Relaxed surfaces of Bi4O21In8Ga4 (Cm)

Miller indices refer to the conventional cell with roughly a = 5.7 Å, b = 9.9 Å, c = 18.6 Å, beta = 96.0°. A slab's termination, or an adsorbate's site, needn't be the most stable one. Unless it was free, the lattice is the bulk crystal's, which may come from another functional.

A (001) slab (8 Bi, 8 Ga, 16 In and 42 O atoms), relaxed in PBEsol with the first 44 atoms held:
74
Lattice="5.763 0 0 0 9.815 0 0 0 32.9971" pbc="T T F"
O 1.93 0 11.742
O 4.811 4.908 11.742
O 4.91 1.551 11.812
O 2.029 3.357 11.812
O 2.029 6.459 11.812
O 4.91 8.264 11.812
Bi 5.711 0 13.506
Bi 2.83 4.908 13.506
O 3.961 0 14.88
O 1.08 4.908 14.88
O 0.702 1.448 15.226
O 3.584 3.46 15.226
O 3.584 6.355 15.226
O 0.702 8.367 15.226
In 4.448 1.662 16.169
In 1.567 3.246 16.169
In 1.567 6.569 16.169
In 4.448 8.153 16.169
Ga 1.417 0 16.434
Ga 4.298 4.908 16.434
O 2.502 1.481 17.169
O 5.384 3.426 17.169
O 5.384 6.389 17.169
O 2.502 8.334 17.169
O 5.465 0 17.308
O 2.583 4.908 17.308
O 4.421 1.665 19.122
O 1.539 3.242 19.122
O 1.539 6.573 19.122
O 4.421 8.15 19.122
O 1.552 0 19.248
Ga 5.39 0 19.237
Ga 2.521 1.624 19.209
Ga 5.402 3.283 19.209
Ga 2.508 4.908 19.237
O 4.434 4.908 19.248
Ga 5.402 6.532 19.209
Ga 2.521 8.191 19.209
O 5.391 0 21.167
O 2.542 1.655 21.172
O 5.424 3.252 21.172
O 2.51 4.908 21.167
O 5.424 6.563 21.172
O 2.542 8.16 21.172
Bi 2.769 4.908 7.449
Bi 0.075 3.327 7.484
Bi 0.075 6.489 7.484
O 0.05 0 9.509
O 2.891 4.908 9.528
O 2.945 1.73 9.604
O 0.065 3.313 9.581
O 0.065 6.502 9.581
O 2.945 8.085 9.604
In 3.894 0 10.476
In 1.058 1.559 10.617
In 1.058 8.256 10.617
In 3.902 3.171 10.783
In 0.976 4.908 10.805
In 3.902 6.644 10.783
In 1.571 0 22.095
In 4.42 1.702 22.237
In 4.42 8.113 22.237
In 1.581 3.337 22.316
In 1.581 6.478 22.316
In 4.446 4.908 22.425
O 0.609 1.565 23.337
O 3.467 3.224 23.329
O 3.467 6.591 23.329
O 0.609 8.25 23.337
O 3.462 0 23.361
O 0.597 4.908 23.353
Bi 3.341 0 25.519
Bi 0.668 1.541 25.472
Bi 0.668 8.274 25.472

A (001) slab (4 Bi, 4 Ga, 8 In and 21 O atoms), relaxed in PBEsol with the first 18 atoms held:
37
Lattice="5.6909 0 0 -2.7729 4.9697 0 0 0 31.2655" pbc="T T F"
O 1.942 0.019 12.846
O -0.93 1.705 12.846
Ga 3.835 0.046 12.933
Ga -1.828 3.371 12.933
Ga 0.997 1.698 12.961
O 1.972 3.358 12.972
O 3.819 0.081 14.896
O 0.998 1.699 14.891
O -1.79 3.374 14.896
In 1.929 0.053 15.999
In -0.894 1.71 15.999
In 1.982 3.375 15.954
O 0.027 0.047 17.059
O 2.89 1.718 17.074
O 0.093 3.36 17.074
Bi 0.03 0.051 19.491
Bi 2.903 1.711 19.454
Bi 0.079 3.369 19.454
Bi 1.177 2.005 7.296
O 0.292 0.498 8.511
O 2.75 1.946 8.865
O 0.359 3.349 8.865
In 1.953 0.049 9.891
In -0.908 1.729 9.891
Ga 1.909 3.252 10.175
O 3.739 3.422 10.849
O 1.166 4.933 10.849
O 1.033 1.759 10.997
O 0.02 0.035 21.613
O 2.892 1.692 21.596
O 0.069 3.35 21.596
In 1.914 0.023 22.952
In -0.913 1.682 22.952
In 1.957 3.334 22.951
O 3.816 0.034 23.777
O 0.992 1.689 23.776
O -1.83 3.349 23.777

A (110) slab (12 Bi, 12 Ga, 24 In and 63 O atoms), relaxed in PBEsol with the first 46 atoms held:
111
Lattice="5.6909 0 0 -1.1859 18.6099 0 0 0 29.1742" pbc="T T F"
O 2.544 9.697 11.566
Ga 2.677 11.731 11.731
O 0.786 11.772 11.723
O 2.715 13.682 11.947
In 0.796 14.734 12.064
O 4.598 15.849 12.17
Bi -1.107 18.214 12.437
O 0.061 1.944 12.706
In 1.958 3.039 12.777
O 3.824 4.15 13.014
In 3.685 8.531 13.035
O -0.01 9.534 13.057
O 2.006 7.203 13.314
O 3.674 11.469 13.33
Ga -0.124 11.553 13.367
O -0.14 13.5 13.614
In 3.661 14.6 13.706
O 1.759 15.654 13.815
Bi 1.762 18.072 14.083
O 2.941 1.726 14.319
In 4.872 2.883 14.466
O 1.149 3.979 14.575
Bi 2.892 5.674 14.665
In 0.819 8.349 14.708
O 4.522 7.393 14.77
O 2.767 9.477 14.866
O 0.802 11.286 15.006
Ga 2.729 11.402 15.012
O 2.73 13.32 15.222
In 0.838 14.42 15.354
O 4.622 15.488 15.478
Bi -1.055 17.854 15.729
O 0.151 1.587 15.976
In 2.019 2.701 16.131
O 3.895 3.735 16.172
O 2.025 7.234 16.227
Ga 3.635 8.447 16.242
O -0.229 9.157 16.506
Ga -0.096 11.192 16.672
O 3.704 11.232 16.663
O -0.058 13.143 16.888
In 3.714 14.194 17.004
O 1.825 15.31 17.111
Bi 1.811 17.675 17.378
O 2.979 1.405 17.647
In 4.876 2.5 17.718
O 1.534 16.485 7.298
Bi 1.622 18.553 7.399
O 3.044 2.443 7.817
In 4.788 3.398 8.093
O 0.715 4.643 8.139
O 2.675 10.141 8.185
O 4.937 7.916 8.347
In 0.708 9.422 8.385
O 0.544 11.683 8.409
Ga 2.381 11.995 8.61
O 2.498 13.833 8.622
In 0.852 15.205 8.731
O -1.024 16.171 8.994
Bi -1.148 18.376 8.972
In 1.973 3.368 9.442
O 0.124 2.127 9.466
O 3.901 4.529 9.706
Bi 0.021 6.21 9.721
In 3.577 8.874 9.761
O 1.617 7.94 9.863
Ga -0.249 11.946 10.094
O 3.551 11.86 10.111
O -0.292 9.992 10.193
O -0.145 13.857 10.228
In 3.618 14.85 10.278
O 1.783 16.016 10.544
Bi 1.731 18.389 10.685
O 2.939 2.097 11.052
In 4.799 3.235 11.222
O 0.99 4.266 11.182
O 4.792 7.694 11.326
Ga 0.726 8.911 11.392
In 0.943 7.976 17.936
O 1.06 3.548 17.959
O 2.914 8.976 17.987
Ga 2.756 10.965 18.249
O 4.958 6.679 18.295
O 0.877 10.961 18.26
O 2.726 12.939 18.491
In 0.87 14.063 18.702
O 4.641 15.078 18.807
Bi -1.003 17.373 19.127
O 0.223 1.069 19.171
In 2.085 2.302 19.485
O 4.01 3.45 19.481
O 1.912 6.831 19.63
Bi 0.173 5.163 19.652
O 0.028 8.978 19.712
In 3.843 7.84 19.771
O 3.682 10.758 19.861
Ga -0.102 10.899 19.954
O -0.126 12.832 20.142
In 3.62 13.621 20.316
O 1.978 14.974 20.357
Bi 1.929 17.22 20.664
O 3.198 0.981 20.843
In 4.921 2.037 20.824
O 0.878 3.167 21.044
Ga 1.011 7.931 20.955
O -0.423 6.785 21.2
O 2.621 8.751 21.426
Ga 2.57 10.65 21.417
O 0.736 10.793 21.615
O 2.921 12.405 21.923
In 0.77 13.05 22.358

A (010) slab (12 Bi, 12 Ga, 24 In and 63 O atoms), relaxed in PBEsol:
111
Lattice="5.763 0 0 -2.3422 18.5 0 0 0 27.6059" pbc="T T F"
O -0.095 13.702 7.025
O 3.332 16.003 7.191
Bi 3.252 18.371 7.171
O 5.465 2.318 7.273
O 1.862 11.554 7.34
In 1.619 14.86 7.253
In 3.718 3.34 7.444
O 2.084 4.576 7.415
O -0.289 10.007 7.387
Ga 0.016 11.865 7.455
O 3.41 7.978 7.628
In 1.748 9.318 7.596
Bi 0.431 18.393 8.639
In -1.269 14.841 8.702
O 0.561 15.995 8.737
In 0.813 3.423 8.786
O 2.684 2.173 8.899
O 4.572 4.637 8.934
Bi 2.774 6.252 8.927
Ga 4.627 8.968 8.927
O -1.132 12.166 8.932
O 2.569 13.851 8.875
O 0.713 7.993 8.96
Ga 2.736 11.929 8.969
O 2.946 10.057 9.245
Bi 3.359 18.436 10.34
O 1.839 4.451 10.435
O 3.672 7.861 10.446
O 3.503 16.091 10.404
O -0.147 2.332 10.465
O -0.259 9.987 10.51
O -0.285 13.984 10.543
In 1.602 15.017 10.495
In 3.753 3.458 10.598
Ga -0.253 11.979 10.583
O 1.639 11.956 10.589
In 1.688 8.923 10.67
Bi 0.552 18.469 12.014
In 0.866 3.4 12.121
O 2.588 13.989 12.148
In -1.286 15.07 12.125
O 0.647 16.144 12.138
O 2.791 2.294 12.152
O 4.764 4.527 12.247
In 4.526 8.952 12.151
O -1.286 11.97 12.172
Ga 2.589 12.006 12.198
O 0.785 7.944 12.405
O 2.582 9.962 12.371
Bi 5.701 0.008 13.803
O -0.12 2.273 13.803
In 3.71 3.439 13.803
O 1.765 4.431 13.803
Bi -0.055 6.274 13.803
O 4.001 7.677 13.803
Ga 1.492 9.188 13.803
O -0.207 10.1 13.803
Ga -0.307 12.046 13.803
O 1.607 12.088 13.803
O -0.324 14.003 13.803
In 1.608 15.021 13.803
O 3.512 16.121 13.803
O 0.785 7.944 15.201
O 2.582 9.962 15.234
O 4.764 4.527 15.359
O -1.286 11.97 15.434
Ga 2.589 12.006 15.408
O 2.791 2.294 15.454
In 0.866 3.4 15.485
In 4.526 8.952 15.455
O 2.588 13.989 15.458
In -1.286 15.07 15.481
O 0.647 16.144 15.468
Bi 0.552 18.469 15.592
In 1.688 8.923 16.936
In 3.753 3.458 17.008
Ga -0.253 11.979 17.023
O 1.639 11.956 17.017
O -0.147 2.332 17.141
O -0.259 9.987 17.096
O -0.285 13.984 17.062
In 1.602 15.017 17.111
O 1.839 4.451 17.171
O 3.672 7.861 17.16
O 3.503 16.091 17.202
Bi 3.359 18.436 17.266
O 2.946 10.057 18.36
O 0.713 7.993 18.646
Ga 2.736 11.929 18.637
O 2.684 2.173 18.707
O 4.572 4.637 18.672
Bi 2.774 6.252 18.679
Ga 4.627 8.968 18.679
O -1.132 12.166 18.674
O 2.569 13.851 18.731
In 0.813 3.423 18.819
In -1.269 14.841 18.904
O 0.561 15.995 18.869
Bi 0.431 18.393 18.967
O 3.41 7.978 19.978
In 1.748 9.318 20.01
In 3.718 3.34 20.162
O 2.084 4.576 20.191
O -0.289 10.007 20.219
Ga 0.016 11.865 20.151
O 5.465 2.318 20.333
O 1.862 11.554 20.266
In 1.619 14.86 20.353
O 3.332 16.003 20.415
Bi 3.252 18.371 20.434
O -0.095 13.702 20.581

A (10-2) slab (16 Bi, 16 Ga, 32 In and 84 O atoms), relaxed in PBEsol with the first 61 atoms held:
148
Lattice="9.815 0 0 0 20.6541 0 0 0 26.6649" pbc="T T F"
In 3.27 19.268 11.149
In 6.545 19.268 11.149
In 0 19.232 11.179
Bi 0 2.595 11.315
Bi 3.27 2.564 11.336
Bi 6.545 2.564 11.336
In 1.662 12.52 11.288
In 8.153 12.52 11.288
O 0 11.148 11.425
O 3.426 13.831 11.682
O 6.389 13.831 11.682
O 0 13.992 11.692
O 0 0.414 12.392
O 3.286 0.432 12.393
O 6.529 0.432 12.393
O 3.242 16.434 12.531
O 6.573 16.434 12.531
O 0 16.553 12.487
O 1.655 18.716 12.518
O 4.908 18.697 12.492
O 8.16 18.716 12.518
O 4.908 5.909 12.872
O 1.66 5.956 12.872
O 8.155 5.956 12.872
In 0 7.346 13.207
In 3.253 7.396 13.245
In 6.562 7.396 13.245
Ga 4.908 16.968 13.348
Ga 1.624 16.948 13.372
Ga 8.191 16.948 13.372
O 1.448 12.572 13.514
O 8.367 12.572 13.514
O 4.908 8.716 13.582
O 1.551 8.822 13.64
O 8.264 8.822 13.64
Bi 0 10.696 13.604
Ga 0 13.971 13.617
In 1.637 20.549 13.73
In 8.178 20.549 13.73
In 4.908 20.513 13.76
Bi 1.637 3.845 13.917
Bi 8.178 3.845 13.917
Bi 4.908 3.876 13.896
In 3.246 13.801 13.869
In 6.569 13.801 13.869
O 4.908 12.43 14.006
O 1.481 15.112 14.263
O 8.334 15.112 14.263
O 4.908 15.274 14.273
O 1.622 1.713 14.974
O 4.908 1.695 14.973
O 8.193 1.713 14.974
O 1.665 17.715 15.112
O 8.15 17.715 15.112
O 4.908 17.834 15.068
O 0 19.978 15.073
O 3.252 19.997 15.099
O 6.563 19.997 15.099
O 0 7.191 15.453
O 3.247 7.237 15.453
O 6.568 7.237 15.453
O 0 18.472 7.304
O 3.541 18.54 7.543
O 6.274 18.54 7.543
Bi 4.908 20.135 7.681
O 1.588 3.391 7.83
O 4.908 3.398 7.842
O 8.227 3.391 7.83
In 3.327 4.678 8.263
In 6.488 4.678 8.263
In 0 4.775 8.265
O 1.686 6.044 8.484
O 8.129 6.044 8.484
In 1.597 18.208 8.533
In 8.218 18.208 8.533
Bi 1.577 1.401 8.64
Bi 8.238 1.401 8.64
O 4.908 6.112 8.587
In 4.908 17.373 8.847
O 4.908 19.765 9.783
O 4.908 15.504 9.892
O 0 17.435 9.902
O 1.629 19.905 9.886
O 8.186 19.905 9.886
O 1.651 14.966 9.999
O 8.164 14.966 9.999
O 3.073 17.439 9.957
O 6.742 17.439 9.957
O 0 4.639 10.45
O 3.219 4.684 10.51
O 6.596 4.684 10.51
In 1.642 6.249 10.597
In 8.173 6.249 10.597
Ga 0 15.634 10.618
In 4.908 6.078 10.671
Ga 3.192 15.611 10.751
Ga 6.623 15.611 10.751
O 0 7.465 11.089
O 3.393 7.646 11.118
O 6.422 7.646 11.118
O 3.505 11.325 11.11
O 6.31 11.325 11.11
Bi 4.908 9.461 11.278
Ga 4.908 12.571 11.459
In 4.908 8.511 15.746
In 1.717 8.75 15.756
In 8.099 8.75 15.756
Ga 0 18.221 15.809
Ga 3.294 18.255 15.863
Ga 6.521 18.255 15.863
O 0 9.87 16.118
Bi 4.908 11.727 16.125
O 3.431 13.865 16.112
O 6.384 13.865 16.112
O 3.461 10.024 16.188
O 6.354 10.024 16.188
Ga 4.908 15.223 16.219
In 0 1.057 16.344
In 3.276 1.404 16.415
In 6.539 1.404 16.415
Bi 0 5.241 16.412
In 1.713 15.183 16.442
In 8.102 15.183 16.442
Bi 3.255 4.543 16.635
Bi 6.56 4.543 16.635
O 3.419 16.436 16.832
O 6.396 16.436 16.832
O 0 16.564 16.834
O 0 13.84 16.888
O 0 19.056 17.504
O 3.289 18.953 17.613
O 6.526 18.953 17.613
O 1.626 0.667 17.734
O 4.908 0.727 17.728
O 8.189 0.667 17.734
Ga 1.638 19.57 18.273
Ga 8.177 19.57 18.273
Ga 4.908 19.694 18.361
Ga 0 16.978 18.727
O 1.39 15.434 18.879
O 8.425 15.434 18.879
Bi 0 13.875 18.971
In 3.351 16.942 19.019
In 6.464 16.942 19.019
O 4.908 15.656 19.32
O 1.52 18.029 19.374
O 8.295 18.029 19.374
O 4.908 18.438 19.675

A (001) slab (12 Bi, 12 Ga, 24 In and 63 O atoms), relaxed in PBEsol with the first 54 atoms held:
111
Lattice="5.6909 0 0 2.6278 14.9091 0 0 0 32.96" pbc="T T F"
O 1.843 3.264 12.846
O 4.715 4.951 12.846
O 4.616 8.234 12.846
O 1.797 9.921 12.846
O 7.389 13.204 12.846
O 4.57 14.89 12.846
Ga 0.945 1.599 12.933
Ga 0.917 4.923 12.933
Ga 3.718 6.568 12.933
Ga 3.689 9.893 12.933
Ga 6.491 11.538 12.933
Ga 6.462 14.863 12.933
O 4.745 1.611 12.972
Ga 3.77 3.272 12.961
O 1.827 6.581 12.972
Ga 6.543 8.241 12.961
O 4.6 11.551 12.972
Ga 3.625 13.211 12.961
O 0.983 1.596 14.896
O 3.771 3.271 14.891
O 0.901 4.889 14.896
O 3.756 6.565 14.896
O 6.544 8.24 14.891
O 3.674 9.859 14.896
O 6.528 11.535 14.896
O 3.625 13.21 14.891
O 6.447 14.828 14.896
In 4.755 1.594 15.954
In 1.879 3.259 15.999
In 4.702 4.917 15.999
In 1.837 6.564 15.954
In 4.652 8.229 15.999
In 1.784 9.887 15.999
In 4.61 11.534 15.954
In 7.425 13.199 15.999
In 4.557 14.857 15.999
O 2.865 1.609 17.074
O 5.662 3.252 17.074
O 2.8 4.923 17.059
O 5.638 6.579 17.074
O 2.744 8.221 17.074
O 5.573 9.893 17.059
O 2.72 11.549 17.074
O 5.517 13.191 17.074
O 2.655 14.863 17.059
Bi 2.852 1.601 19.454
Bi 5.676 3.259 19.454
Bi 2.803 4.919 19.491
Bi 5.625 6.57 19.454
Bi 2.758 8.229 19.454
Bi 5.576 9.888 19.491
Bi 2.707 11.54 19.454
Bi 5.531 13.198 19.454
Bi 2.658 14.858 19.491
Bi 3.996 2.972 7.442
Bi 3.933 12.783 7.446
O 2.996 14.355 8.477
O 3.093 4.452 8.561
O 3.136 1.631 8.846
O 5.568 2.995 8.845
O 2.95 11.571 8.821
O 5.506 13.09 8.791
O 2.631 8.137 8.939
O 5.758 6.584 8.983
O 5.494 10.064 8.951
In 4.592 8.249 9.743
In 1.735 9.838 9.843
In 4.617 14.8 9.943
In 1.888 3.278 9.985
In 4.731 5.046 9.992
Ga 1.703 6.814 10.013
In 7.504 13.15 9.964
Ga 4.672 11.38 10.128
Ga 4.72 1.721 10.202
O 3.983 0.043 10.831
O 0.856 1.534 10.838
O 1.031 4.976 10.878
O 3.488 6.508 10.882
O 3.658 9.988 10.944
O 6.449 11.584 10.928
O 3.848 3.207 10.998
O 6.507 8.201 11.006
O 3.762 13.067 10.961
O 2.851 1.57 21.682
O 5.677 3.294 21.684
O 2.841 4.943 21.699
O 5.713 6.664 21.75
O 5.624 13.116 21.731
O 2.689 14.824 21.697
O 2.65 8.279 21.817
O 5.499 9.887 21.77
O 2.602 11.499 21.798
In 4.603 8.154 22.792
In 1.745 9.888 22.844
In 4.542 11.626 22.773
In 1.862 6.471 22.94
In 4.713 1.627 22.972
In 1.847 3.242 22.978
In 4.693 4.889 23.023
In 7.436 13.292 22.967
In 4.536 14.895 23.019
O 0.909 1.599 23.872
O 3.736 3.254 23.871
O 0.898 4.932 23.898
O 3.724 6.624 23.879
O 3.623 13.138 23.871
O 6.434 14.835 23.893
O 3.806 9.897 24.058
O 6.352 11.328 24.122
O 6.371 8.51 24.166
Bi 5.434 9.93 25.396
